Relaxed structures from a DFT study of F on O's site in amorphous In-Ga-Zn oxide (In:Ga:Zn = 2:1:2)

They can include metastable forms and reference structures, such as a clean host or a free molecule. Learned potentials proposed many of the starting structures, and made any amorphous part.

A periodic cell (FGa14In28O90Zn28, charge +1), relaxed in r2SCAN:
161
Lattice="12.817 0 0 0 12.817 0 0 0 12.817" pbc="T T T"
O 2.182 5.923 0.115
Ga 3.232 7.448 0.112
Zn 8.352 7.934 0.097
Ga 0.708 12.739 0.15
Zn 6.427 0.848 0.173
In 3.526 1.86 0.275
O 2.265 8.957 0.268
O 5.841 8.966 0.414
Zn 10.67 10.982 0.646
O 7.018 11.849 0.61
O 8.823 9.666 0.74
O 7.595 6.261 0.794
O 2.305 3.39 0.933
O 11.915 9.459 0.873
O 11.938 12.483 0.954
O 2.225 0.47 1.083
O 12.216 2.804 1.166
Zn 10.973 7.787 1.187
O 4.173 11.215 1.204
O 9.139 1.388 1.371
O 5.263 1.79 1.414
Zn 11.016 4.403 1.368
O 12.048 6.098 1.435
Zn 5.863 7.264 1.432
Ga 5.865 10.531 1.379
Zn 11.135 1.213 1.663
Zn 2.989 5.122 1.798
O 3.929 7.077 1.828
Zn 8.284 12.408 2
Ga 0.989 3.033 2.107
Ga 2.917 11.999 2.246
Zn 0.121 9.669 2.482
O 9.779 11.23 2.543
O 9.707 7.864 2.641
O 1.306 11.199 2.59
Ga 8.854 9.571 2.709
Ga 5.576 2.987 2.777
O 4.446 4.444 2.849
In 8.15 5.666 2.795
O 7.024 10.169 2.758
O 7.267 3.69 2.861
O 9.896 4.223 2.945
O 1.303 4.71 3.067
In 0.232 6.445 3.249
O 1.142 8.22 3.201
O 6.451 7.035 3.313
Zn 3.077 8.299 3.3
In 8.782 2.28 3.372
O 7.699 0.428 3.626
O 10.705 1.218 3.584
O 1.285 2.054 3.639
O 4.266 9.701 3.882
O 3.05 12.553 3.992
O 12.118 10.352 4.209
In 10.736 12.002 4.235
In 4.894 5.866 4.287
In 6.275 9.096 4.337
Ga 0.982 11.641 4.348
O 5.324 2.212 4.442
Zn 12.329 1.731 4.537
Zn 10.13 7.639 4.559
O 8.687 9.233 4.661
In 3.345 1.667 4.795
Zn 1.136 3.882 4.845
O 8.911 6.082 4.758
O 11.749 6.128 4.807
O 3.293 6.996 4.81
In 10.297 4.48 5.039
Ga 7.45 12.314 5.187
O 12.598 12.774 5.178
O 12.152 3.394 5.45
O 8.755 2.949 5.454
O 6.152 11.008 5.521
In 3.853 11.085 5.454
Zn 6.68 3.128 5.628
O 6.275 5.115 5.622
O 2.697 3.372 5.736
O 1.732 10.66 5.69
O 9.248 11.93 5.718
Zn 7.541 6.704 5.898
O 6.175 8.042 6.098
In 12.795 9.489 6.061
O 10.945 8.245 6.267
O 3.815 0.284 6.439
O 7.254 0.795 6.501
In 9.601 9.942 6.473
O 0.934 7.786 6.741
In 3.052 7.628 6.79
In 12.141 6.446 6.917
O 3.866 9.643 7.134
In 9.061 1.543 7.179
O 11.093 1.58 7.175
O 10.668 4.783 7.196
O 11.491 10.802 7.158
Zn 12.098 12.691 7.205
Ga 11.927 3.248 7.44
O 3.863 5.813 7.447
In 5.47 1.002 7.525
O 5.883 3.096 7.461
O 0.59 4.582 7.491
In 6.005 9.665 7.451
In 2.673 4.103 7.677
In 5.871 5.227 7.713
O 7.82 6.264 7.835
Zn 2.547 0.656 7.915
O 8.134 9.851 7.94
O 0.727 0.501 8.236
O 5.827 11.672 8.261
O 3.384 2.325 8.469
In 9.133 4.811 8.611
O 8.568 2.893 8.731
O 2.76 7.873 9.012
In 2.881 9.997 9.02
Zn 7.702 11.482 9.006
O 12.326 6.5 9.098
O 6.069 8.301 9.082
Zn 11.553 10.149 9.062
O 8.876 0.181 9.203
In 8.198 8.025 9.232
O 12.018 3.379 9.345
O 0.76 9.93 9.295
O 10.272 8.734 9.355
O 2.97 12.107 9.356
Ga 0.361 4.854 9.52
Zn 0.903 7.917 9.55
O 5.809 1.205 9.638
O 2.231 4.949 9.721
O 5.339 5.021 9.696
In 4.812 3.043 9.826
Zn 3.803 6.327 9.818
O 11.609 11.897 9.885
Zn 7.716 1.667 9.954
In 0.853 12.274 10.04
O 9.166 6.075 10.226
In 4.997 12.071 10.181
In 10.963 7.278 10.607
Ga 10.156 12.71 10.565
O 4.12 10.202 10.809
O 6.844 11.173 10.767
In 5.665 8.768 11.082
O 7.826 8.756 11.227
O 10.392 1.53 11.427
In 12.129 2.669 11.386
O 0.073 7.755 11.394
O 0.672 1.092 11.507
O 3.736 3.106 11.529
O 0.195 4.566 11.474
O 4.362 7.184 11.517
Zn 2.299 4.357 11.709
O 7.474 1.966 11.838
O 9.59 11.588 11.901
F 4.627 0.284 12.012
O 1.275 11.257 11.961
Zn 8.867 5.509 12.149
Ga 8.029 10.636 12.089
Zn 0.529 9.412 12.336
O 10.111 7.044 12.469
Zn 3.134 10.547 12.461
Ga 9.103 2.276 12.57
Zn 0.295 6.203 12.616
O 9.837 3.952 12.656

A periodic cell (FGa14In28O90Zn28, charge +1), relaxed in HSE06:
161
Lattice="12.817 0 0 0 12.817 0 0 0 12.817" pbc="T T T"
O 2.183 5.909 0.1
Ga 3.238 7.426 0.098
Zn 8.35 7.95 0.097
Ga 0.718 12.731 0.142
Zn 6.426 0.852 0.161
O 2.283 8.938 0.224
In 3.521 1.858 0.295
O 5.839 8.971 0.412
O 7.016 11.857 0.625
O 8.811 9.68 0.743
Zn 10.681 10.982 0.652
O 7.601 6.272 0.813
O 11.93 9.459 0.879
O 2.315 3.38 0.966
O 11.954 12.486 0.951
O 2.234 0.454 1.078
O 12.218 2.812 1.214
Zn 10.971 7.788 1.17
O 4.173 11.207 1.224
O 9.146 1.4 1.372
O 5.267 1.816 1.394
Zn 11.007 4.39 1.371
O 12.042 6.094 1.425
Zn 5.862 7.268 1.437
Ga 5.871 10.533 1.378
Zn 11.144 1.214 1.659
Zn 2.989 5.118 1.8
O 3.925 7.072 1.816
Zn 8.294 12.416 2.009
Ga 0.988 3.044 2.128
Ga 2.922 12.003 2.264
Zn 0.135 9.668 2.496
O 9.783 11.227 2.545
O 9.731 7.892 2.637
O 1.32 11.2 2.615
Ga 8.855 9.573 2.713
Ga 5.57 2.994 2.767
O 4.466 4.465 2.844
In 8.127 5.649 2.803
O 7.02 10.152 2.759
O 7.263 3.68 2.895
O 9.879 4.226 2.954
O 1.299 4.723 3.08
In 0.207 6.437 3.236
O 1.141 8.188 3.169
O 6.448 7.035 3.318
Zn 3.074 8.289 3.312
In 8.793 2.277 3.372
O 7.712 0.435 3.637
O 10.701 1.202 3.583
O 1.282 2.064 3.655
O 4.259 9.698 3.909
O 3.062 12.56 4.007
O 12.134 10.353 4.225
In 10.748 11.992 4.224
In 4.898 5.882 4.273
In 6.267 9.112 4.343
O 5.304 2.209 4.418
Ga 0.98 11.635 4.365
Zn 12.321 1.73 4.528
Zn 10.113 7.641 4.556
O 8.689 9.223 4.661
In 3.353 1.659 4.825
Zn 1.134 3.872 4.847
O 8.895 6.083 4.751
O 11.746 6.129 4.804
O 3.319 7.003 4.833
In 10.289 4.497 5.031
Ga 7.479 12.299 5.186
O 12.592 12.771 5.175
O 8.755 2.961 5.446
O 12.132 3.398 5.443
O 6.154 11.02 5.519
In 3.85 11.084 5.464
Zn 6.666 3.147 5.576
O 6.247 5.127 5.624
O 1.733 10.664 5.703
O 9.267 11.879 5.678
O 2.676 3.345 5.759
Zn 7.523 6.698 5.908
O 6.194 8.074 6.096
In 12.795 9.501 6.08
O 10.953 8.249 6.266
O 3.836 0.285 6.459
O 7.313 0.746 6.532
In 9.603 9.929 6.465
O 0.936 7.794 6.729
In 3.052 7.632 6.799
In 12.144 6.459 6.904
O 3.873 9.644 7.144
In 9.059 1.606 7.181
O 11.082 1.597 7.182
O 10.654 4.8 7.191
O 11.486 10.796 7.164
Zn 12.097 12.703 7.198
O 5.878 3.054 7.396
Ga 11.915 3.274 7.414
In 5.517 0.971 7.505
O 0.579 4.609 7.47
O 3.858 5.816 7.468
In 6.015 9.672 7.451
In 2.652 4.123 7.673
In 5.853 5.164 7.705
O 7.778 6.249 7.846
O 8.147 9.854 7.934
Zn 2.566 0.664 7.952
O 0.742 0.442 8.242
O 5.841 11.666 8.265
O 3.332 2.364 8.487
In 9.119 4.839 8.598
O 8.555 2.927 8.729
O 2.758 7.882 9.006
In 2.893 9.994 9.025
Zn 7.72 11.491 9.005
O 12.316 6.506 9.088
O 6.085 8.334 9.09
Zn 11.543 10.161 9.064
O 8.884 0.197 9.227
In 8.192 8.043 9.24
O 12.043 3.375 9.311
O 0.773 9.932 9.299
O 10.26 8.737 9.363
O 2.987 12.092 9.369
Ga 0.351 4.867 9.506
O 5.795 1.21 9.614
Zn 0.903 7.921 9.555
O 2.211 4.965 9.716
O 5.32 4.96 9.676
In 4.759 3.007 9.839
Zn 3.808 6.316 9.801
O 11.609 11.889 9.919
Zn 7.71 1.674 9.95
In 0.856 12.238 10.039
O 9.168 6.088 10.21
In 5.012 12.063 10.174
In 10.956 7.285 10.597
Ga 10.157 12.716 10.582
O 4.14 10.201 10.805
O 6.863 11.211 10.773
In 5.662 8.76 11.087
O 7.81 8.77 11.227
In 12.155 2.634 11.31
O 10.407 1.545 11.431
O 0.057 7.739 11.39
O 0.675 1.071 11.491
O 3.696 3.076 11.534
O 0.182 4.534 11.457
O 4.372 7.173 11.504
Zn 2.282 4.347 11.698
O 7.49 1.964 11.835
O 9.592 11.6 11.917
F 4.633 0.292 11.998
O 1.283 11.251 11.959
Zn 8.862 5.522 12.146
Ga 8.029 10.653 12.096
Zn 0.536 9.396 12.342
O 10.099 7.062 12.448
Zn 3.147 10.543 12.464
Ga 9.109 2.285 12.571
Zn 0.293 6.178 12.606
O 9.8 3.966 12.678

A periodic cell (FGa14In28O90Zn28, charge -1), relaxed in r2SCAN:
161
Lattice="12.817 0 0 0 12.817 0 0 0 12.817" pbc="T T T"
Zn 6.427 0.912 0.109
O 2.207 5.927 0.1
Ga 3.228 7.474 0.122
Zn 8.361 7.951 0.105
Ga 0.946 0.065 0.208
O 2.249 8.979 0.229
O 5.784 9.053 0.433
In 3.428 1.741 0.482
Zn 10.769 11.091 0.608
O 6.995 11.908 0.61
O 8.791 9.684 0.732
O 7.559 6.299 0.793
O 11.936 9.512 0.848
O 12.019 12.592 0.807
O 2.194 3.413 0.902
O 5.462 2.238 1.05
O 12.111 2.881 1.048
Zn 10.997 7.849 1.178
O 9.127 1.421 1.347
Zn 10.965 4.495 1.324
O 4.09 11.268 1.335
O 12.061 6.152 1.443
Zn 5.849 7.342 1.432
Ga 5.811 10.621 1.405
Zn 11.154 1.216 1.635
Zn 2.968 5.089 1.784
O 3.925 7.116 1.841
Zn 8.283 12.446 1.987
Ga 0.857 3.084 2.055
Zn 0.208 9.772 2.425
Ga 2.91 12.256 2.388
O 3.495 1.181 2.51
O 9.796 11.258 2.481
O 9.693 7.886 2.614
O 1.254 11.401 2.563
Ga 5.566 3.004 2.694
Ga 8.847 9.609 2.673
In 8.137 5.706 2.798
O 7.013 10.224 2.754
O 7.257 3.759 2.945
O 9.892 4.266 2.926
O 4.425 4.47 2.852
O 1.283 4.728 3.07
O 1.164 8.266 3.136
In 8.763 2.302 3.34
In 0.261 6.486 3.262
O 6.45 7.087 3.306
Zn 3.087 8.327 3.319
O 10.65 1.192 3.544
O 0.986 2.06 3.54
O 7.691 0.436 3.625
O 4.279 9.678 3.971
O 12.106 10.304 4.181
In 10.746 11.966 4.202
In 4.883 5.909 4.255
O 2.801 12.372 4.291
O 5.425 2.26 4.398
In 6.305 9.132 4.351
Ga 1.004 11.633 4.426
Zn 10.119 7.663 4.537
In 3.449 1.589 4.616
Zn 12.201 1.705 4.595
O 8.697 9.262 4.629
Zn 1.125 3.75 4.778
O 8.902 6.108 4.769
O 11.74 6.164 4.79
O 3.26 6.997 4.824
In 10.3 4.505 5.019
Ga 7.452 12.316 5.189
O 12.535 12.731 5.209
O 8.785 2.962 5.427
Zn 6.715 3.23 5.52
O 12.115 3.407 5.473
O 6.172 11.001 5.545
O 6.242 5.189 5.622
In 3.822 11.025 5.563
O 2.629 3.156 5.717
O 9.258 11.915 5.681
O 1.657 10.536 5.766
Zn 7.533 6.712 5.928
O 6.205 8.078 6.116
In 12.734 9.443 6.065
O 10.898 8.225 6.286
O 3.921 0.28 6.434
In 9.579 9.951 6.475
O 7.29 0.725 6.56
In 3.024 7.597 6.819
O 0.907 7.739 6.756
In 12.128 6.413 6.918
In 9.065 1.565 7.145
O 11.096 1.57 7.175
O 10.656 4.799 7.198
O 3.855 9.604 7.206
O 11.46 10.778 7.181
Zn 12.093 12.665 7.23
O 6.051 3.12 7.383
O 3.835 5.752 7.41
In 5.488 1.098 7.521
Ga 11.919 3.243 7.45
O 0.6 4.56 7.497
In 6.006 9.671 7.483
In 2.669 4.03 7.62
In 5.842 5.181 7.734
Zn 2.583 0.632 7.826
O 7.78 6.252 7.864
O 8.141 9.849 7.963
O 0.762 0.524 8.187
O 5.827 11.659 8.289
O 3.495 2.3 8.41
In 9.124 4.824 8.614
O 8.647 2.892 8.727
O 2.752 7.827 9.041
Zn 7.689 11.502 9.015
O 12.316 6.474 9.107
O 6.064 8.306 9.109
In 2.847 9.977 9.087
Zn 11.552 10.153 9.089
O 8.886 0.172 9.195
In 8.191 8.035 9.259
O 0.735 9.875 9.318
O 2.959 12.102 9.32
O 12.009 3.382 9.35
O 10.272 8.733 9.396
Ga 0.375 4.834 9.524
Zn 0.88 7.887 9.541
O 5.807 1.223 9.641
O 2.245 4.869 9.728
O 5.278 4.95 9.719
O 11.621 11.939 9.835
Zn 7.728 1.675 9.896
Zn 3.765 6.278 9.886
In 4.716 2.992 9.981
In 0.862 12.376 10.049
O 9.146 6.094 10.23
In 4.973 12.085 10.179
In 10.966 7.26 10.627
Ga 10.171 12.735 10.557
O 6.83 11.164 10.781
O 4.085 10.229 10.856
In 5.649 8.814 11.101
O 7.807 8.754 11.244
O 10.379 1.56 11.403
In 12.118 2.693 11.431
O 0.064 7.773 11.403
O 0.673 1.155 11.453
O 0.16 4.615 11.472
O 4.378 7.196 11.537
O 3.537 2.884 11.575
O 7.509 1.983 11.752
Zn 2.227 4.257 11.768
O 1.29 11.317 11.927
O 9.601 11.599 11.89
F 4.639 0.229 12.047
Zn 8.797 5.544 12.141
Ga 8.021 10.672 12.11
Zn 0.532 9.486 12.264
Ga 9.094 2.305 12.542
O 10.107 7.042 12.491
O 9.77 4.002 12.642
Zn 0.322 6.239 12.628
Zn 3.11 10.633 12.552

A periodic cell (FGa14In28O90Zn28, charge -1), relaxed in HSE06:
161
Lattice="12.817 0 0 0 12.817 0 0 0 12.817" pbc="T T T"
Zn 6.397 0.92 0.097
O 2.21 5.927 0.086
Ga 3.236 7.465 0.111
Zn 8.363 7.966 0.108
Ga 0.965 0.089 0.181
O 2.274 8.976 0.196
O 5.779 9.057 0.434
In 3.364 1.706 0.503
Zn 10.801 11.114 0.616
O 6.994 11.918 0.624
O 8.771 9.697 0.736
O 7.566 6.311 0.813
O 12.054 12.613 0.82
O 2.192 3.421 0.914
O 11.96 9.527 0.851
O 12.099 2.903 1.026
O 5.404 2.209 1.058
Zn 11.001 7.865 1.154
O 9.133 1.433 1.348
Zn 10.938 4.499 1.316
O 12.052 6.155 1.429
Zn 5.847 7.348 1.442
Ga 5.823 10.623 1.405
O 4.102 11.275 1.357
Zn 11.166 1.234 1.634
Zn 2.969 5.088 1.786
O 3.92 7.115 1.832
Ga 0.832 3.115 2.037
Zn 8.294 12.458 1.99
Zn 0.235 9.782 2.435
Ga 2.943 12.255 2.434
O 9.803 11.261 2.478
O 3.467 1.192 2.562
O 9.73 7.929 2.608
O 1.289 11.408 2.588
Ga 5.542 2.996 2.683
Ga 8.854 9.617 2.675
In 8.101 5.674 2.802
O 7.01 10.206 2.757
O 7.246 3.733 2.936
O 9.873 4.268 2.93
O 4.437 4.484 2.855
O 1.272 4.748 3.066
O 1.161 8.242 3.123
In 0.233 6.486 3.246
In 8.764 2.296 3.339
O 6.443 7.075 3.316
Zn 3.086 8.314 3.336
O 10.633 1.177 3.539
O 0.911 2.084 3.507
O 7.7 0.438 3.636
O 4.277 9.673 3.998
O 12.125 10.316 4.186
In 10.759 11.958 4.189
In 4.884 5.912 4.255
O 2.817 12.368 4.335
O 5.429 2.256 4.387
In 6.303 9.143 4.358
Ga 1.013 11.639 4.441
Zn 10.102 7.664 4.528
Zn 12.167 1.71 4.594
O 8.7 9.255 4.629
In 3.486 1.572 4.66
Zn 1.117 3.722 4.75
O 8.886 6.105 4.753
O 11.738 6.164 4.786
O 3.29 7.004 4.851
In 10.294 4.521 5.009
Ga 7.482 12.303 5.191
O 12.532 12.736 5.201
O 8.789 2.975 5.417
Zn 6.714 3.239 5.489
O 12.094 3.417 5.473
O 6.181 11.009 5.546
O 6.221 5.188 5.628
In 3.822 11.009 5.583
O 9.277 11.871 5.646
O 2.607 3.126 5.716
O 1.655 10.531 5.772
Zn 7.518 6.697 5.938
O 6.232 8.105 6.114
In 12.736 9.447 6.063
O 10.91 8.227 6.274
O 3.951 0.275 6.461
In 9.586 9.938 6.465
O 7.344 0.692 6.584
O 0.907 7.742 6.744
In 3.021 7.591 6.833
In 12.133 6.422 6.907
In 9.063 1.623 7.152
O 11.085 1.586 7.179
O 10.646 4.821 7.193
O 3.865 9.598 7.219
O 11.461 10.766 7.178
Zn 12.092 12.671 7.215
O 6.052 3.083 7.34
Ga 11.906 3.266 7.436
O 3.831 5.74 7.415
In 5.534 1.067 7.516
O 0.593 4.574 7.484
In 6.022 9.675 7.484
In 2.65 4.036 7.603
In 5.828 5.123 7.732
Zn 2.605 0.631 7.864
O 7.744 6.23 7.873
O 8.16 9.848 7.957
O 0.777 0.454 8.185
O 5.851 11.652 8.294
O 3.459 2.327 8.412
In 9.117 4.847 8.603
O 8.63 2.924 8.728
O 2.752 7.827 9.035
Zn 7.715 11.502 9.018
O 12.315 6.478 9.098
O 6.084 8.336 9.116
In 2.861 9.969 9.097
Zn 11.552 10.158 9.083
O 8.891 0.189 9.226
O 12.016 3.386 9.33
In 8.19 8.05 9.269
O 0.753 9.878 9.333
O 2.979 12.082 9.333
O 10.267 8.731 9.398
Ga 0.372 4.839 9.514
Zn 0.882 7.89 9.547
O 5.792 1.228 9.627
O 2.232 4.869 9.723
O 5.26 4.896 9.703
Zn 7.72 1.684 9.903
Zn 3.767 6.258 9.88
O 11.614 11.926 9.862
In 4.66 2.959 9.992
In 0.859 12.341 10.044
O 9.152 6.107 10.212
In 4.993 12.069 10.171
In 10.965 7.267 10.615
Ga 10.174 12.743 10.575
O 6.856 11.186 10.788
O 4.109 10.221 10.851
In 5.653 8.803 11.107
O 7.795 8.753 11.245
O 0.648 1.139 11.412
O 10.38 1.578 11.409
In 12.125 2.681 11.392
O 0.051 7.768 11.4
O 0.153 4.597 11.458
O 4.388 7.188 11.528
O 3.52 2.862 11.597
O 7.51 1.98 11.761
Zn 2.223 4.247 11.771
O 1.306 11.325 11.926
O 9.61 11.616 11.914
F 4.644 0.21 12.023
Zn 8.788 5.563 12.131
Ga 8.026 10.696 12.125
Zn 0.549 9.483 12.266
Ga 9.09 2.312 12.546
O 10.101 7.06 12.469
Zn 0.324 6.224 12.615
Zn 3.127 10.642 12.556
O 9.724 4.016 12.655
